Relaxed structures from a DFT study of HCl adsorbed on Ru(0001), with a quarter layer of O in hcp hollows (2×2)

They can include metastable forms and reference structures, such as a clean host or a free molecule. Learned potentials proposed many of the starting structures, and made any amorphous part.

A slab (ClHO4Ru64), relaxed in r2SCAN+rVV10 with the first 32 atoms held:
70
Lattice="10.788 0 0 -5.394 9.3427 0 0 0 24" pbc="T T F"
Ru 0 1.557 5
Ru 2.697 1.557 5
Ru 5.394 1.557 5
Ru 8.091 1.557 5
Ru -1.349 3.893 5
Ru 1.349 3.893 5
Ru 4.045 3.893 5
Ru 6.743 3.893 5
Ru -2.697 6.229 5
Ru 0 6.229 5
Ru 2.697 6.229 5
Ru 5.394 6.229 5
Ru -4.045 8.564 5
Ru -1.349 8.564 5
Ru 1.349 8.564 5
Ru 4.045 8.564 5
Ru 1.349 0.779 7.126
Ru 4.045 0.779 7.126
Ru 6.743 0.779 7.126
Ru 9.44 0.779 7.126
Ru 0 3.114 7.126
Ru 2.697 3.114 7.126
Ru 5.394 3.114 7.126
Ru 8.091 3.114 7.126
Ru -1.349 5.45 7.126
Ru 1.349 5.45 7.126
Ru 4.045 5.45 7.126
Ru 6.743 5.45 7.126
Ru -2.697 7.786 7.126
Ru 0 7.786 7.126
Ru 2.697 7.786 7.126
Ru 5.394 7.786 7.126
Ru 0.006 1.553 9.215
Ru 5.402 1.552 9.214
Ru -2.689 6.224 9.213
Ru 2.704 6.225 9.215
Ru 2.7 1.529 9.27
Ru 8.094 1.527 9.272
Ru -1.319 3.903 9.274
Ru 1.326 3.906 9.274
Ru 4.071 3.905 9.27
Ru 6.721 3.909 9.265
Ru 0.006 6.198 9.274
Ru 5.4 6.2 9.273
Ru -4.018 8.574 9.274
Ru -1.373 8.575 9.265
Ru 1.377 8.578 9.272
Ru 4.019 8.58 9.271
Ru 3.977 0.721 11.34
Ru 2.708 3.108 11.305
Ru 8.089 3.113 11.266
Ru 5.41 3.203 11.34
Ru 0.001 7.788 11.266
Ru 5.392 7.787 11.267
Ru 1.427 0.718 11.356
Ru 6.815 0.737 11.376
Ru 9.357 0.735 11.366
Ru -0.008 3.201 11.359
Ru -1.264 5.401 11.363
Ru 1.27 5.414 11.359
Ru 4.138 5.413 11.356
Ru 6.667 5.404 11.361
Ru -2.695 7.874 11.361
Ru 2.693 7.879 11.365
O 0.009 1.55 12.486
O 5.361 1.577 12.539
O -2.693 6.226 12.491
O 2.708 6.225 12.486
H 4.055 2.331 13.768
Cl 2.919 2.986 13.851

A slab (ClHO4Ru64), relaxed in r2SCAN+rVV10 with the first 32 atoms held:
70
Lattice="10.788 0 0 -5.394 9.3427 0 0 0 24" pbc="T T F"
Ru 0 1.557 5
Ru 2.697 1.557 5
Ru 5.394 1.557 5
Ru 8.091 1.557 5
Ru -1.349 3.893 5
Ru 1.349 3.893 5
Ru 4.045 3.893 5
Ru 6.743 3.893 5
Ru -2.697 6.229 5
Ru 0 6.229 5
Ru 2.697 6.229 5
Ru 5.394 6.229 5
Ru -4.045 8.564 5
Ru -1.349 8.564 5
Ru 1.349 8.564 5
Ru 4.045 8.564 5
Ru 1.349 0.779 7.126
Ru 4.045 0.779 7.126
Ru 6.743 0.779 7.126
Ru 9.44 0.779 7.126
Ru 0 3.114 7.126
Ru 2.697 3.114 7.126
Ru 5.394 3.114 7.126
Ru 8.091 3.114 7.126
Ru -1.349 5.45 7.126
Ru 1.349 5.45 7.126
Ru 4.045 5.45 7.126
Ru 6.743 5.45 7.126
Ru -2.697 7.786 7.126
Ru 0 7.786 7.126
Ru 2.697 7.786 7.126
Ru 5.394 7.786 7.126
Ru 0.005 1.552 9.215
Ru 5.402 1.553 9.215
Ru -2.692 6.224 9.213
Ru 2.704 6.226 9.215
Ru 2.704 1.531 9.271
Ru 8.099 1.526 9.272
Ru -1.324 3.905 9.267
Ru 1.327 3.908 9.268
Ru 4.07 3.902 9.278
Ru 6.716 3.907 9.271
Ru 0.004 6.2 9.273
Ru 5.397 6.198 9.274
Ru -4.018 8.571 9.268
Ru -1.373 8.578 9.269
Ru 1.379 8.576 9.274
Ru 4.021 8.581 9.269
Ru 1.427 0.715 11.343
Ru 2.685 3.108 11.306
Ru 8.091 3.113 11.266
Ru -0.015 3.203 11.34
Ru 0.001 7.788 11.267
Ru 5.392 7.788 11.266
Ru 3.975 0.722 11.354
Ru 6.833 0.73 11.366
Ru 9.375 0.742 11.375
Ru 5.403 3.201 11.359
Ru -1.265 5.4 11.361
Ru 1.266 5.417 11.354
Ru 4.134 5.409 11.361
Ru 6.667 5.406 11.363
Ru -2.699 7.873 11.36
Ru 2.7 7.879 11.365
O 0.045 1.575 12.54
O 5.398 1.55 12.486
O -2.688 6.226 12.492
O 2.7 6.225 12.487
H 1.333 2.328 13.762
Cl 2.468 2.983 13.854

A slab (ClHO4Ru64), relaxed in r2SCAN+rVV10 with the first 32 atoms held:
70
Lattice="10.788 0 0 -5.394 9.3427 0 0 0 24" pbc="T T F"
Ru 0 1.557 5
Ru 2.697 1.557 5
Ru 5.394 1.557 5
Ru 8.091 1.557 5
Ru -1.349 3.893 5
Ru 1.349 3.893 5
Ru 4.045 3.893 5
Ru 6.743 3.893 5
Ru -2.697 6.229 5
Ru 0 6.229 5
Ru 2.697 6.229 5
Ru 5.394 6.229 5
Ru -4.045 8.564 5
Ru -1.349 8.564 5
Ru 1.349 8.564 5
Ru 4.045 8.564 5
Ru 1.349 0.779 7.126
Ru 4.045 0.779 7.126
Ru 6.743 0.779 7.126
Ru 9.44 0.779 7.126
Ru 0 3.114 7.126
Ru 2.697 3.114 7.126
Ru 5.394 3.114 7.126
Ru 8.091 3.114 7.126
Ru -1.349 5.45 7.126
Ru 1.349 5.45 7.126
Ru 4.045 5.45 7.126
Ru 6.743 5.45 7.126
Ru -2.697 7.786 7.126
Ru 0 7.786 7.126
Ru 2.697 7.786 7.126
Ru 5.394 7.786 7.126
Ru 0.002 1.551 9.223
Ru 5.403 1.552 9.226
Ru -2.69 6.224 9.211
Ru 2.702 6.238 9.223
Ru 2.7 1.529 9.253
Ru 8.094 1.526 9.259
Ru -1.33 3.907 9.28
Ru 1.325 3.911 9.26
Ru 4.071 3.906 9.255
Ru 6.721 3.912 9.279
Ru 0.005 6.198 9.271
Ru 5.403 6.199 9.258
Ru -4.018 8.571 9.257
Ru -1.371 8.573 9.254
Ru 1.367 8.58 9.269
Ru 4.031 8.585 9.261
Ru 1.453 0.725 11.337
Ru 3.95 0.726 11.337
Ru 2.702 3.121 11.252
Ru 8.109 3.09 11.337
Ru 0.018 3.22 11.347
Ru 4.118 5.415 11.35
Ru -0.002 7.787 11.261
Ru 2.7 7.841 11.333
Ru 5.395 7.781 11.255
Ru -2.692 7.873 11.349
Ru 6.798 0.722 11.408
Ru 9.394 0.734 11.406
Ru 5.351 3.204 11.373
Ru -1.265 5.411 11.364
Ru 1.271 5.409 11.361
Ru 6.674 5.449 11.39
H 6.796 3.908 12.364
O 5.285 1.547 12.485
O 0.123 1.583 12.469
O 2.7 6.222 12.499
O -2.657 6.274 12.513
Cl 8.135 1.596 13.331

A slab (ClHO4Ru64), relaxed in rev-vdW-DF2 with the first 32 atoms held:
70
Lattice="10.8452 0 0 -5.4226 9.3922 0 0 0 24.1272" pbc="T T F"
Ru 0 1.565 5.027
Ru 2.711 1.565 5.027
Ru 5.423 1.565 5.027
Ru 8.134 1.565 5.027
Ru -1.356 3.914 5.027
Ru 1.356 3.914 5.027
Ru 4.066 3.914 5.027
Ru 6.779 3.914 5.027
Ru -2.711 6.262 5.027
Ru 0 6.262 5.027
Ru 2.711 6.262 5.027
Ru 5.423 6.262 5.027
Ru -4.066 8.609 5.027
Ru -1.356 8.609 5.027
Ru 1.356 8.609 5.027
Ru 4.066 8.609 5.027
Ru 1.356 0.783 7.164
Ru 4.066 0.783 7.164
Ru 6.779 0.783 7.164
Ru 9.49 0.783 7.164
Ru 0 3.131 7.164
Ru 2.711 3.131 7.164
Ru 5.423 3.131 7.164
Ru 8.134 3.131 7.164
Ru -1.356 5.479 7.164
Ru 1.356 5.479 7.164
Ru 4.066 5.479 7.164
Ru 6.779 5.479 7.164
Ru -2.711 7.827 7.164
Ru 0 7.827 7.164
Ru 2.711 7.827 7.164
Ru 5.423 7.827 7.164
Ru 2.718 1.54 9.317
Ru 8.141 1.537 9.319
Ru 0.005 1.561 9.266
Ru 5.43 1.561 9.266
Ru -1.333 3.926 9.314
Ru 1.335 3.928 9.315
Ru 4.09 3.923 9.325
Ru 6.753 3.925 9.318
Ru 0.003 6.235 9.319
Ru 5.424 6.233 9.321
Ru -2.706 6.258 9.264
Ru 2.718 6.259 9.266
Ru -4.042 8.616 9.314
Ru -1.379 8.623 9.316
Ru 1.384 8.621 9.321
Ru 4.045 8.625 9.316
Ru 8.135 3.129 11.328
Ru 0.001 7.829 11.329
Ru 5.421 7.829 11.327
Ru 1.432 0.72 11.4
Ru 3.999 0.727 11.412
Ru 6.869 0.735 11.426
Ru 9.429 0.749 11.435
Ru 2.698 3.124 11.369
Ru -0.016 3.216 11.398
Ru 5.432 3.216 11.418
Ru -1.273 5.43 11.42
Ru 1.274 5.449 11.413
Ru 4.155 5.439 11.421
Ru 6.705 5.437 11.421
Ru -2.714 7.912 11.419
Ru 2.714 7.918 11.425
O 0.051 1.587 12.612
O 5.427 1.558 12.552
O -2.701 6.26 12.557
O 2.714 6.258 12.553
H 1.314 2.324 13.807
Cl 2.462 2.989 13.916

A slab (ClHO4Ru64), relaxed in vdW-DF2 with the first 32 atoms held:
70
Lattice="11.1785 0 0 -5.5893 9.6809 0 0 0 24.8688" pbc="T T F"
Ru 0 1.613 5.181
Ru 2.795 1.613 5.181
Ru 5.589 1.613 5.181
Ru 8.384 1.613 5.181
Ru -1.398 4.034 5.181
Ru 1.398 4.034 5.181
Ru 4.191 4.034 5.181
Ru 6.987 4.034 5.181
Ru -2.795 6.455 5.181
Ru 0 6.455 5.181
Ru 2.795 6.455 5.181
Ru 5.589 6.455 5.181
Ru -4.191 8.874 5.181
Ru -1.398 8.874 5.181
Ru 1.398 8.874 5.181
Ru 4.191 8.874 5.181
Ru 1.398 0.807 7.384
Ru 4.191 0.807 7.384
Ru 6.987 0.807 7.384
Ru 9.782 0.807 7.384
Ru 0 3.227 7.384
Ru 2.795 3.227 7.384
Ru 5.589 3.227 7.384
Ru 8.384 3.227 7.384
Ru -1.398 5.647 7.384
Ru 1.398 5.647 7.384
Ru 4.191 5.647 7.384
Ru 6.987 5.647 7.384
Ru -2.795 8.068 7.384
Ru 0 8.068 7.384
Ru 2.795 8.068 7.384
Ru 5.589 8.068 7.384
Ru 0.005 1.61 9.542
Ru 5.596 1.61 9.543
Ru -2.79 6.45 9.54
Ru 2.801 6.452 9.543
Ru 2.801 1.584 9.611
Ru 8.391 1.579 9.609
Ru -1.369 4.049 9.605
Ru 4.219 4.045 9.618
Ru 6.955 4.05 9.606
Ru 1.372 4.051 9.607
Ru 0.004 6.421 9.609
Ru 5.591 6.42 9.61
Ru -4.161 8.885 9.605
Ru -1.426 8.891 9.604
Ru 1.431 8.889 9.61
Ru 4.164 8.893 9.605
Ru 2.785 3.224 11.707
Ru 8.384 3.226 11.667
Ru 0 8.07 11.668
Ru 5.587 8.07 11.667
Ru 1.489 0.737 11.76
Ru 4.109 0.744 11.768
Ru 7.09 0.751 11.782
Ru 9.701 0.762 11.789
Ru -0.015 3.33 11.758
Ru 5.599 3.329 11.773
Ru -1.302 5.591 11.777
Ru 1.302 5.609 11.769
Ru 4.294 5.599 11.776
Ru 6.9 5.599 11.777
Ru -2.797 8.167 11.775
Ru 2.797 8.174 11.78
O 0.04 1.628 12.935
O 5.593 1.608 12.895
O 2.799 6.449 12.896
O -2.785 6.451 12.904
H 1.441 2.445 14.456
Cl 2.568 3.099 14.53

A slab (ClHO4Ru64), relaxed in RPBE with the first 32 atoms held:
70
Lattice="10.939 0 0 -5.4695 9.4735 0 0 0 24.336" pbc="T T F"
Ru 0 1.579 5.07
Ru 2.735 1.579 5.07
Ru 5.47 1.579 5.07
Ru 8.204 1.579 5.07
Ru -1.368 3.947 5.07
Ru 1.368 3.947 5.07
Ru 4.102 3.947 5.07
Ru 6.837 3.947 5.07
Ru -2.735 6.316 5.07
Ru 0 6.316 5.07
Ru 2.735 6.316 5.07
Ru 5.469 6.316 5.07
Ru -4.102 8.684 5.07
Ru -1.368 8.684 5.07
Ru 1.368 8.684 5.07
Ru 4.102 8.684 5.07
Ru 1.368 0.79 7.226
Ru 4.102 0.79 7.226
Ru 6.837 0.79 7.226
Ru 9.572 0.79 7.226
Ru 0 3.158 7.226
Ru 2.735 3.158 7.226
Ru 5.469 3.158 7.226
Ru 8.204 3.158 7.226
Ru -1.368 5.526 7.226
Ru 1.368 5.526 7.226
Ru 4.102 5.526 7.226
Ru 6.837 5.526 7.226
Ru -2.735 7.895 7.226
Ru 0 7.895 7.226
Ru 2.735 7.895 7.226
Ru 5.47 7.895 7.226
Ru 0.006 1.575 9.341
Ru 5.476 1.575 9.341
Ru -2.729 6.312 9.339
Ru 2.741 6.312 9.341
Ru 8.21 1.548 9.401
Ru 2.74 1.553 9.407
Ru -1.34 3.96 9.399
Ru 1.345 3.962 9.404
Ru 4.127 3.957 9.412
Ru 6.809 3.962 9.4
Ru 0.004 6.285 9.402
Ru 5.472 6.284 9.403
Ru -4.074 8.694 9.399
Ru -1.394 8.7 9.399
Ru 1.397 8.696 9.402
Ru 4.076 8.701 9.398
Ru 8.204 3.157 11.418
Ru 0 7.896 11.419
Ru 5.468 7.897 11.418
Ru 1.445 0.73 11.506
Ru 4.031 0.735 11.512
Ru 6.926 0.741 11.52
Ru 9.502 0.751 11.526
Ru -0.014 3.245 11.504
Ru 2.726 3.154 11.467
Ru 5.479 3.246 11.516
Ru -1.285 5.477 11.518
Ru 1.285 5.494 11.512
Ru 4.191 5.487 11.518
Ru 6.762 5.484 11.519
Ru -2.737 7.982 11.518
Ru 2.736 7.987 11.52
O 0.027 1.588 12.699
O 5.477 1.572 12.66
O -2.727 6.314 12.668
O 2.739 6.316 12.661
H 1.427 2.404 14.162
Cl 2.556 3.057 14.219

A slab (ClHO4Ru64), relaxed in rev-vdW-DF2 with the first 32 atoms held:
70
Lattice="10.8452 0 0 -5.4226 9.3922 0 0 0 24.1272" pbc="T T F"
Ru 0 1.565 5.027
Ru 2.711 1.565 5.027
Ru 5.423 1.565 5.027
Ru 8.134 1.565 5.027
Ru -1.356 3.914 5.027
Ru 1.356 3.914 5.027
Ru 4.066 3.914 5.027
Ru 6.779 3.914 5.027
Ru -2.711 6.262 5.027
Ru 0 6.262 5.027
Ru 2.711 6.262 5.027
Ru 5.423 6.262 5.027
Ru -4.066 8.609 5.027
Ru -1.356 8.609 5.027
Ru 1.356 8.609 5.027
Ru 4.066 8.609 5.027
Ru 1.356 0.783 7.164
Ru 4.066 0.783 7.164
Ru 6.779 0.783 7.164
Ru 9.49 0.783 7.164
Ru 0 3.131 7.164
Ru 2.711 3.131 7.164
Ru 5.423 3.131 7.164
Ru 8.134 3.131 7.164
Ru -1.356 5.479 7.164
Ru 1.356 5.479 7.164
Ru 4.066 5.479 7.164
Ru 6.779 5.479 7.164
Ru -2.711 7.827 7.164
Ru 0 7.827 7.164
Ru 2.711 7.827 7.164
Ru 5.423 7.827 7.164
Ru 2.717 1.536 9.306
Ru 8.136 1.537 9.304
Ru 0.007 1.557 9.279
Ru 5.424 1.559 9.275
Ru -1.334 3.928 9.314
Ru 1.335 3.929 9.318
Ru 4.091 3.927 9.32
Ru 6.758 3.929 9.31
Ru 0.006 6.234 9.319
Ru 5.426 6.234 9.319
Ru -2.708 6.271 9.269
Ru 2.718 6.258 9.264
Ru -4.051 8.626 9.318
Ru -1.369 8.63 9.314
Ru 1.381 8.614 9.306
Ru 4.045 8.616 9.305
Ru 2.717 3.121 11.35
Ru 8.126 3.128 11.32
Ru 0 7.838 11.325
Ru 5.421 7.829 11.325
Ru 6.881 0.725 11.401
Ru 9.392 0.73 11.4
Ru -0.021 3.205 11.41
Ru 5.443 3.234 11.407
Ru 4.146 5.436 11.419
Ru 6.704 5.443 11.42
Ru -1.301 5.455 11.427
Ru 1.306 5.455 11.425
Ru -2.71 7.885 11.399
Ru 2.71 7.903 11.414
Ru 1.415 0.733 11.466
Ru 4.016 0.736 11.473
O -0.1 1.554 12.547
O 5.539 1.588 12.54
H 0.003 4.706 12.58
O -2.737 6.272 12.581
O 2.745 6.27 12.577
Cl 2.723 1.754 13.371

A slab (ClHO4Ru64), relaxed in vdW-DF2 with the first 32 atoms held:
70
Lattice="11.1785 0 0 -5.5893 9.6809 0 0 0 24.8688" pbc="T T F"
Ru 0 1.613 5.181
Ru 2.795 1.613 5.181
Ru 5.589 1.613 5.181
Ru 8.384 1.613 5.181
Ru -1.398 4.034 5.181
Ru 1.398 4.034 5.181
Ru 4.191 4.034 5.181
Ru 6.987 4.034 5.181
Ru -2.795 6.455 5.181
Ru 0 6.455 5.181
Ru 2.795 6.455 5.181
Ru 5.589 6.455 5.181
Ru -4.191 8.874 5.181
Ru -1.398 8.874 5.181
Ru 1.398 8.874 5.181
Ru 4.191 8.874 5.181
Ru 1.398 0.807 7.384
Ru 4.191 0.807 7.384
Ru 6.987 0.807 7.384
Ru 9.782 0.807 7.384
Ru 0 3.227 7.384
Ru 2.795 3.227 7.384
Ru 5.589 3.227 7.384
Ru 8.384 3.227 7.384
Ru -1.398 5.647 7.384
Ru 1.398 5.647 7.384
Ru 4.191 5.647 7.384
Ru 6.987 5.647 7.384
Ru -2.795 8.068 7.384
Ru 0 8.068 7.384
Ru 2.795 8.068 7.384
Ru 5.589 8.068 7.384
Ru 2.8 6.45 9.542
Ru -2.792 6.465 9.546
Ru 0.008 1.605 9.558
Ru 2.801 1.581 9.599
Ru 5.588 1.606 9.552
Ru 8.386 1.579 9.591
Ru -1.372 4.05 9.603
Ru 1.374 4.053 9.608
Ru 4.219 4.051 9.611
Ru 6.961 4.052 9.598
Ru 0.006 6.421 9.609
Ru 5.592 6.421 9.607
Ru -4.17 8.895 9.609
Ru -1.416 8.899 9.605
Ru 1.426 8.881 9.595
Ru 4.165 8.883 9.592
Ru 2.801 3.217 11.692
Ru 8.374 3.224 11.658
Ru -0.001 8.08 11.665
Ru 5.587 8.069 11.664
Ru 1.47 0.743 11.816
Ru 4.125 0.746 11.827
Ru 7.104 0.74 11.756
Ru 9.669 0.744 11.752
Ru -0.025 3.314 11.761
Ru 5.612 3.346 11.759
Ru -1.333 5.617 11.781
Ru 1.333 5.617 11.781
Ru 4.288 5.598 11.774
Ru 6.898 5.604 11.772
Ru -2.794 8.147 11.753
Ru 2.793 8.158 11.767
O -0.097 1.596 12.88
O 5.704 1.631 12.873
H 0 4.854 12.936
O -2.824 6.469 12.92
O 2.831 6.462 12.918
Cl 2.806 1.935 13.851

A slab (ClHO4Ru64), relaxed in RPBE with the first 32 atoms held:
70
Lattice="10.939 0 0 -5.4695 9.4735 0 0 0 24.336" pbc="T T F"
Ru 0 1.579 5.07
Ru 2.735 1.579 5.07
Ru 5.47 1.579 5.07
Ru 8.204 1.579 5.07
Ru -1.368 3.947 5.07
Ru 1.368 3.947 5.07
Ru 4.102 3.947 5.07
Ru 6.837 3.947 5.07
Ru -2.735 6.316 5.07
Ru 0 6.316 5.07
Ru 2.735 6.316 5.07
Ru 5.469 6.316 5.07
Ru -4.102 8.684 5.07
Ru -1.368 8.684 5.07
Ru 1.368 8.684 5.07
Ru 4.102 8.684 5.07
Ru 1.368 0.79 7.226
Ru 4.102 0.79 7.226
Ru 6.837 0.79 7.226
Ru 9.572 0.79 7.226
Ru 0 3.158 7.226
Ru 2.735 3.158 7.226
Ru 5.469 3.158 7.226
Ru 8.204 3.158 7.226
Ru -1.368 5.526 7.226
Ru 1.368 5.526 7.226
Ru 4.102 5.526 7.226
Ru 6.837 5.526 7.226
Ru -2.735 7.895 7.226
Ru 0 7.895 7.226
Ru 2.735 7.895 7.226
Ru 5.47 7.895 7.226
Ru 5.47 1.572 9.35
Ru -2.732 6.326 9.345
Ru 2.741 6.311 9.34
Ru 2.74 1.547 9.392
Ru 8.207 1.548 9.385
Ru 0.007 1.57 9.355
Ru -1.344 3.963 9.396
Ru 1.346 3.964 9.403
Ru 4.127 3.962 9.404
Ru 6.814 3.965 9.392
Ru 0.006 6.285 9.401
Ru 5.473 6.285 9.4
Ru -4.083 8.702 9.401
Ru -1.384 8.707 9.397
Ru 1.395 8.689 9.387
Ru 4.077 8.692 9.386
Ru 2.741 3.145 11.445
Ru 8.195 3.155 11.41
Ru 0 7.905 11.416
Ru 5.467 7.896 11.416
Ru 6.943 0.731 11.496
Ru 9.472 0.736 11.495
Ru -0.023 3.233 11.508
Ru 5.491 3.264 11.503
Ru -1.313 5.502 11.525
Ru 1.316 5.501 11.524
Ru 4.183 5.483 11.517
Ru 6.761 5.489 11.516
Ru -2.734 7.953 11.494
Ru 2.734 7.973 11.509
Ru 1.428 0.741 11.565
Ru 4.048 0.743 11.573
O 5.594 1.6 12.642
O -0.108 1.565 12.65
H -0.001 4.746 12.66
O -2.762 6.327 12.689
O 2.769 6.328 12.684
Cl 2.747 1.771 13.512
